Relaxed structures: P63/mmc WS2(0001) on I4/mcm SrS2(112)

11 cells of WS2(0001) on 2 of SrS2(112), with [5-4-10] along [1-10]; the film is strained by +4.9% and −0.8% in the plane and −0.4% along its normal. The learned potential PET-MAD placed the film on the substrate, for up to three pairs of terminations. DFT then relaxed up to 6 Å on each side of the interface, with the rest of the substrate held and the rest of the film rigid, and the same atoms of each slab alone.

The interface (144 S, 28 Sr and 44 W atoms), relaxed in r2SCAN+rVV10:
216
Lattice="0 8.6307 0 -11.5234 0 0 0 0 56" pbc="T T F"
S -6.879 6.473 6.735
S -1.118 6.473 6.735
S -7.822 1.102 7.458
S -2.06 1.102 7.458
S -7.817 3.219 7.458
S -2.055 3.219 7.458
Sr -10.738 4.351 7.552
Sr -4.976 4.351 7.552
Sr -10.742 8.599 7.553
Sr -4.98 8.599 7.553
S -8.483 6.478 8.1
S -2.721 6.478 8.1
S -10.265 2.158 9.631
S -4.503 2.158 9.631
Sr -8.138 0.006 10.315
Sr -2.377 0.006 10.315
Sr -8.141 4.313 10.314
Sr -2.379 4.313 10.314
S -11.011 5.419 10.338
S -5.25 5.419 10.338
S -11.007 7.526 10.338
S -5.245 7.526 10.338
S -6.073 2.159 11.044
S -0.312 2.159 11.044
S -7.715 6.473 12.492
S -1.953 6.473 12.492
Sr -11.383 0 13.189
Sr -5.621 0 13.189
S -8.502 1.106 13.189
S -2.74 1.106 13.189
S -8.502 3.209 13.189
S -2.74 3.209 13.189
Sr -11.383 4.315 13.189
Sr -5.621 4.315 13.189
S -9.29 6.473 13.885
S -3.528 6.473 13.885
S -10.947 2.158 15.351
S -5.185 2.158 15.351
Sr -8.854 0 16.048
Sr -3.092 0 16.048
Sr -8.854 4.315 16.048
Sr -3.092 4.315 16.048
S -5.973 5.422 16.048
S -0.211 5.422 16.048
S -5.973 7.524 16.048
S -0.211 7.524 16.048
S -6.76 2.158 16.744
S -0.998 2.158 16.744
S -8.417 6.473 18.211
S -2.656 6.473 18.211
Sr -6.324 0 18.907
Sr -0.562 0 18.907
S -9.205 1.106 18.907
S -3.443 1.106 18.907
S -9.205 3.209 18.907
S -3.443 3.209 18.907
Sr -6.324 4.315 18.907
Sr -0.562 4.315 18.907
S -9.992 6.473 19.604
S -4.231 6.473 19.604
S -0.121 2.149 21.07
S -5.869 2.16 21.059
S -6.676 5.419 21.734
S -6.68 7.531 21.742
Sr -3.798 0.001 21.792
Sr -9.557 4.303 21.767
Sr -3.784 4.321 21.758
S -0.912 5.414 21.754
S -0.918 7.527 21.769
Sr -9.552 8.617 21.751
S -1.683 2.148 22.491
S -7.447 2.15 22.46
S -9.1 6.451 23.895
S -3.345 6.473 23.935
S -9.895 1.044 24.543
Sr -6.978 4.298 24.543
Sr -7.007 0.018 24.576
S -4.187 1.141 24.627
S -9.915 3.151 24.59
S -4.134 3.252 24.565
Sr -1.217 4.302 24.572
Sr -1.209 8.622 24.616
S -10.785 6.444 25.145
S -5.106 6.491 25.064
S -2.697 0.25 27.767
S -11.102 1.052 27.777
S -7.94 1.833 27.758
S -4.813 2.61 27.771
S -1.652 3.407 27.78
S -10.047 4.206 27.784
S -6.898 4.971 27.77
S -3.733 5.742 27.772
S -0.623 6.533 27.805
S -8.997 7.323 27.762
S -5.86 8.125 27.775
W -9.33 0.524 29.302
W -6.183 1.319 29.327
W -3.05 2.088 29.303
W -11.411 2.888 29.327
W -8.29 3.667 29.314
W -5.123 4.449 29.308
W -1.998 5.235 29.349
W -10.369 6.023 29.33
W -7.235 6.815 29.314
W -4.09 7.576 29.301
W -0.947 8.374 29.335
S -7.956 1.832 30.849
S -6.897 4.97 30.841
S -2.722 0.26 30.852
S -11.08 1.049 30.86
S -4.798 2.62 30.857
S -1.665 3.383 30.858
S -10.035 4.189 30.872
S -3.766 5.757 30.867
S -0.61 6.542 30.878
S -8.987 7.336 30.858
S -5.847 8.107 30.853
S -4.549 0.76 34
S -1.406 1.545 34
S -9.787 2.329 34
S -6.644 3.114 34
S -3.501 3.898 34
S -0.359 4.683 34
S -8.739 5.468 34
S -5.596 6.252 34
S -2.454 7.037 34
S -10.834 7.822 34
S -7.692 8.606 34
W -9.451 0.497 35.544
W -6.309 1.282 35.544
W -3.166 2.067 35.544
W -0.023 2.851 35.544
W -8.404 3.636 35.544
W -5.261 4.42 35.544
W -2.119 5.205 35.544
W -10.499 5.99 35.544
W -7.356 6.774 35.544
W -4.214 7.559 35.544
W -1.071 8.343 35.544
S -4.55 0.76 37.088
S -1.407 1.544 37.088
S -9.788 2.329 37.088
S -6.645 3.114 37.088
S -3.502 3.898 37.088
S -0.36 4.683 37.088
S -8.74 5.467 37.088
S -5.597 6.252 37.088
S -2.455 7.037 37.088
S -10.835 7.821 37.088
S -7.693 8.606 37.088
S -9.452 0.492 40.188
S -6.309 1.276 40.188
S -3.166 2.061 40.188
S -0.024 2.845 40.188
S -8.404 3.63 40.188
S -5.261 4.415 40.188
S -2.119 5.199 40.188
S -10.499 5.984 40.188
S -7.357 6.769 40.188
S -4.214 7.553 40.188
S -1.071 8.338 40.188
W -4.548 0.755 41.732
W -1.406 1.54 41.732
W -9.786 2.324 41.732
W -6.643 3.109 41.732
W -3.501 3.894 41.732
W -0.358 4.678 41.732
W -8.739 5.463 41.732
W -5.596 6.247 41.732
W -2.453 7.032 41.732
W -10.834 7.817 41.732
W -7.691 8.601 41.732
S -9.45 0.491 43.276
S -6.308 1.276 43.276
S -3.165 2.061 43.276
S -0.022 2.845 43.276
S -8.403 3.63 43.276
S -5.26 4.414 43.276
S -2.118 5.199 43.276
S -10.498 5.984 43.276
S -7.355 6.768 43.276
S -4.213 7.553 43.276
S -1.07 8.337 43.276
S -4.53 0.776 46.345
S -1.388 1.561 46.345
S -9.768 2.345 46.345
S -6.626 3.13 46.345
S -3.483 3.915 46.345
S -0.34 4.699 46.345
S -8.721 5.484 46.345
S -5.578 6.269 46.345
S -2.435 7.053 46.345
S -10.816 7.838 46.345
S -7.673 8.622 46.345
W -9.434 0.512 47.889
W -6.292 1.296 47.889
W -3.149 2.081 47.889
W -0.006 2.865 47.889
W -8.387 3.65 47.889
W -5.244 4.435 47.889
W -2.101 5.219 47.889
W -10.482 6.004 47.889
W -7.339 6.788 47.889
W -4.196 7.573 47.889
W -1.054 8.358 47.889
S -4.532 0.774 49.433
S -1.389 1.559 49.433
S -9.77 2.344 49.433
S -6.627 3.128 49.433
S -3.484 3.913 49.433
S -0.342 4.698 49.433
S -8.722 5.482 49.433
S -5.579 6.267 49.433
S -2.437 7.051 49.433
S -10.817 7.836 49.433
S -7.675 8.621 49.433

The strained slab of P63/mmc WS2(0001) alone (88 S and 44 W atoms), relaxed in r2SCAN+rVV10:
132
Lattice="0 8.6307 0 -11.5234 0 0 0 0 34.56" pbc="T T F"
S -2.686 0.26 6.474
S -11.066 1.045 6.473
S -7.924 1.829 6.473
S -4.781 2.614 6.474
S -1.638 3.398 6.474
S -10.019 4.183 6.473
S -6.876 4.968 6.473
S -3.733 5.753 6.474
S -0.59 6.537 6.474
S -8.971 7.322 6.473
S -5.828 8.106 6.474
W -9.304 0.524 8.015
W -6.161 1.309 8.014
W -3.018 2.094 8.015
W -11.399 2.878 8.014
W -8.256 3.663 8.014
W -5.114 4.448 8.015
W -1.97 5.232 8.014
W -10.351 6.016 8.015
W -7.209 6.801 8.014
W -4.066 7.586 8.015
W -0.923 8.37 8.014
S -2.684 0.26 9.553
S -11.066 1.045 9.553
S -7.923 1.829 9.553
S -4.781 2.614 9.553
S -1.637 3.399 9.553
S -10.018 4.183 9.554
S -6.876 4.968 9.553
S -3.732 5.753 9.553
S -0.59 6.537 9.553
S -8.97 7.321 9.554
S -5.829 8.107 9.553
S -4.498 0.774 12.603
S -1.355 1.558 12.603
S -9.736 2.343 12.603
S -6.593 3.127 12.603
S -3.45 3.912 12.603
S -0.307 4.697 12.603
S -8.688 5.481 12.603
S -5.545 6.266 12.603
S -2.402 7.05 12.603
S -10.783 7.835 12.603
S -7.64 8.62 12.603
W -9.4 0.511 14.146
W -6.258 1.295 14.146
W -3.115 2.08 14.146
W -11.495 2.865 14.146
W -8.353 3.649 14.146
W -5.21 4.434 14.146
W -2.067 5.218 14.146
W -10.448 6.003 14.146
W -7.305 6.788 14.146
W -4.162 7.572 14.146
W -1.02 8.357 14.146
S -4.499 0.773 15.69
S -1.356 1.558 15.69
S -9.736 2.342 15.69
S -6.594 3.127 15.69
S -3.451 3.912 15.69
S -0.308 4.696 15.69
S -8.689 5.481 15.69
S -5.546 6.265 15.69
S -2.403 7.05 15.69
S -10.784 7.835 15.69
S -7.641 8.619 15.69
S -9.4 0.505 18.79
S -6.258 1.29 18.79
S -3.115 2.074 18.79
S -11.496 2.859 18.79
S -8.353 3.644 18.79
S -5.21 4.428 18.79
S -2.067 5.213 18.79
S -10.448 5.997 18.79
S -7.305 6.782 18.79
S -4.163 7.567 18.79
S -1.02 8.351 18.79
W -4.497 0.769 20.334
W -1.354 1.553 20.334
W -9.735 2.338 20.334
W -6.592 3.123 20.334
W -3.45 3.907 20.334
W -0.307 4.692 20.334
W -8.687 5.476 20.334
W -5.545 6.261 20.334
W -2.402 7.046 20.334
W -10.783 7.83 20.334
W -7.64 8.615 20.334
S -9.399 0.505 21.878
S -6.256 1.289 21.878
S -3.114 2.074 21.878
S -11.494 2.859 21.878
S -8.352 3.643 21.878
S -5.209 4.428 21.878
S -2.066 5.213 21.878
S -10.447 5.997 21.878
S -7.304 6.782 21.878
S -4.161 7.566 21.878
S -1.019 8.351 21.878
S -7.622 0.005 24.947
S -4.479 0.79 24.947
S -1.336 1.574 24.947
S -9.717 2.359 24.947
S -6.574 3.144 24.947
S -3.432 3.928 24.947
S -0.289 4.713 24.947
S -8.669 5.497 24.947
S -5.527 6.282 24.947
S -2.384 7.067 24.947
S -10.765 7.851 24.947
W -9.383 0.525 26.491
W -6.24 1.31 26.491
W -3.098 2.094 26.491
W -11.478 2.879 26.491
W -8.335 3.664 26.491
W -5.193 4.448 26.491
W -2.05 5.233 26.491
W -10.431 6.017 26.491
W -7.288 6.802 26.491
W -4.145 7.587 26.491
W -1.002 8.371 26.491
S -7.623 0.003 28.035
S -4.481 0.788 28.035
S -1.338 1.573 28.035
S -9.718 2.357 28.035
S -6.576 3.142 28.035
S -3.433 3.926 28.035
S -0.29 4.711 28.035
S -8.671 5.496 28.035
S -5.528 6.28 28.035
S -2.385 7.065 28.035
S -10.766 7.849 28.035
